Relaxed crystal structures

TiV3C4 (R-3m), relaxed in r2SCAN:
{"group": "R-3m", "cell": {"a": 2.96, "c": 29.027}, "sites": [["Ti", "3a", 0, 0, 0], ["V", "3b", 0, 0, 0.5], ["V", "6c", 0, 0, 0.2483], ["C", "6c", 0, 0, 0.1258], ["C", "6c", 0, 0, 0.3773]]}

Ti3B5C (P-62m), relaxed in r2SCAN:
{"group": "P-62m", "cell": {"a": 5.151, "c": 3.258}, "sites": [["Ti", "3f", 0.6649, 0, 0], ["C", "1b", 0, 0, 0.5], ["B", "2d", "1/3", "2/3", 0.5], ["B", "3g", 0.3237, 0, 0.5]]}

Li8Ti9C79 (Cmmm), relaxed in r2SCAN:
{"group": "Cmmm", "cell": {"a": 4.283, "b": 12.435, "c": 34.672}, "sites": [["Ti", "2a", 0, 0, 0], ["Ti", "4i", 0, 0.3336, 0], ["C", "2b", 0.5, 0, 0], ["C", "4i", 0, 0.1663, 0], ["C", "4k", 0, 0, 0.0662], ["C", "8n", 0, 0.3332, 0.0643], ["Ti", "4l", 0, 0.5, 0.0603], ["Ti", "8n", 0, 0.1674, 0.0604], ["Li", "4k", 0, 0, 0.1259], ["Li", "4k", 0, 0, 0.2339], ["Li", "4k", 0, 0, 0.3403], ["Li", "4k", 0, 0, 0.4467], ["C", "8o", 0.3338, 0, 0.1804], ["C", "16r", 0.3335, 0.2007, 0.1809], ["C", "16r", 0.3327, 0.3991, 0.1806], ["C", "8o", 0.3338, 0, 0.2871], ["C", "16r", 0.3336, 0.2007, 0.2871], ["C", "16r", 0.3327, 0.3992, 0.2871], ["C", "8o", 0.3337, 0, 0.3935], ["C", "16r", 0.3336, 0.2007, 0.3935], ["C", "16r", 0.3326, 0.3992, 0.3935], ["C", "4h", 0.3337, 0, 0.5], ["C", "8q", 0.3336, 0.2007, 0.5], ["C", "8q", 0.3326, 0.3992, 0.5]]}

LiC10 (Cmmm), relaxed in r2SCAN:
{"group": "Cmmm", "cell": {"a": 4.286, "b": 12.369, "c": 3.691}, "sites": [["Li", "2a", 0, 0, 0], ["C", "4h", 0.3338, 0, 0.5], ["C", "8q", 0.3337, 0.2007, 0.5], ["C", "8q", 0.3326, 0.3992, 0.5]]}

Li13Ti15C135 (Cmmm), relaxed in r2SCAN:
{"group": "Cmmm", "cell": {"a": 4.286, "b": 12.44, "c": 57.552}, "sites": [["C", "2a", 0, 0, 0], ["C", "4i", 0, 0.3333, 0], ["Ti", "2b", 0.5, 0, 0], ["Ti", "4i", 0, 0.1667, 0], ["Ti", "4k", 0, 0, 0.0373], ["Ti", "8n", 0, 0.3334, 0.0375], ["C", "4l", 0, 0.5, 0.0384], ["C", "8n", 0, 0.1664, 0.0383], ["C", "4k", 0, 0, 0.0782], ["C", "8n", 0, 0.3332, 0.0769], ["Ti", "4l", 0, 0.5, 0.0745], ["Ti", "8n", 0, 0.1674, 0.0745], ["Li", "4k", 0, 0, 0.1141], ["Li", "4k", 0, 0, 0.1797], ["Li", "4k", 0, 0, 0.2437], ["Li", "4k", 0, 0, 0.3078], ["Li", "4k", 0, 0, 0.3719], ["Li", "4k", 0, 0, 0.4359], ["Li", "2d", 0, 0, 0.5], ["C", "8o", 0.3338, 0, 0.1473], ["C", "16r", 0.3334, 0.2007, 0.1476], ["C", "16r", 0.3327, 0.3992, 0.1474], ["C", "8o", 0.3338, 0, 0.2118], ["C", "16r", 0.3337, 0.2007, 0.2118], ["C", "16r", 0.3326, 0.3992, 0.2118], ["C", "8o", 0.3338, 0, 0.2758], ["C", "16r", 0.3337, 0.2007, 0.2757], ["C", "16r", 0.3326, 0.3992, 0.2758], ["C", "8o", 0.3337, 0, 0.3398], ["C", "16r", 0.3336, 0.2007, 0.3398], ["C", "16r", 0.3326, 0.3992, 0.3398], ["C", "8o", 0.3338, 0, 0.4039], ["C", "16r", 0.3336, 0.2007, 0.4039], ["C", "16r", 0.3326, 0.3992, 0.4039], ["C", "8o", 0.3338, 0, 0.468], ["C", "16r", 0.3336, 0.2007, 0.468], ["C", "16r", 0.3326, 0.3992, 0.468]]}

TiC10 (Cmmm), relaxed in r2SCAN:
{"group": "Cmmm", "cell": {"a": 4.313, "b": 12.472, "c": 3.661}, "sites": [["Ti", "2a", 0, 0, 0], ["C", "4h", 0.3324, 0, 0.5], ["C", "8q", 0.3356, 0.2017, 0.5], ["C", "8q", 0.3317, 0.3984, 0.5]]}

Li13Ti15C135 (Cmmm), relaxed in r2SCAN:
{"group": "Cmmm", "cell": {"a": 4.284, "b": 12.437, "c": 56.797}, "sites": [["C", "2a", 0, 0, 0], ["C", "4i", 0, 0.3333, 0], ["Ti", "2b", 0.5, 0, 0], ["Ti", "4i", 0, 0.1667, 0], ["Ti", "4k", 0, 0, 0.0374], ["Ti", "8n", 0, 0.3333, 0.0376], ["C", "4l", 0, 0.5, 0.039], ["C", "8n", 0, 0.1665, 0.039], ["C", "4k", 0, 0, 0.0797], ["C", "8n", 0, 0.3331, 0.0786], ["Ti", "4l", 0, 0.5, 0.075], ["Ti", "8n", 0, 0.1667, 0.0751], ["Li", "4k", 0, 0, 0.1164], ["Li", "8n", 0, 0.3401, 0.1145], ["Li", "4k", 0, 0, 0.2403], ["Li", "4k", 0, 0, 0.3068], ["Li", "4k", 0, 0, 0.4344], ["Li", "2d", 0, 0, 0.5], ["C", "8o", 0.3326, 0, 0.1488], ["C", "16r", 0.3335, 0.2001, 0.1496], ["C", "16r", 0.3324, 0.3999, 0.1489], ["C", "8o", 0.3332, 0, 0.2075], ["C", "16r", 0.3336, 0.2004, 0.2079], ["C", "16r", 0.333, 0.3996, 0.2076], ["C", "8o", 0.3337, 0, 0.2735], ["C", "16r", 0.3335, 0.2007, 0.2735], ["C", "16r", 0.3326, 0.3992, 0.2735], ["C", "8o", 0.3332, 0, 0.3397], ["C", "16r", 0.3335, 0.2004, 0.3395], ["C", "16r", 0.3329, 0.3996, 0.3397], ["C", "8o", 0.3332, 0, 0.4014], ["C", "16r", 0.3335, 0.2004, 0.4017], ["C", "16r", 0.3329, 0.3996, 0.4015], ["C", "8o", 0.3337, 0, 0.4675], ["C", "16r", 0.3335, 0.2007, 0.4676], ["C", "16r", 0.3326, 0.3992, 0.4675]]}
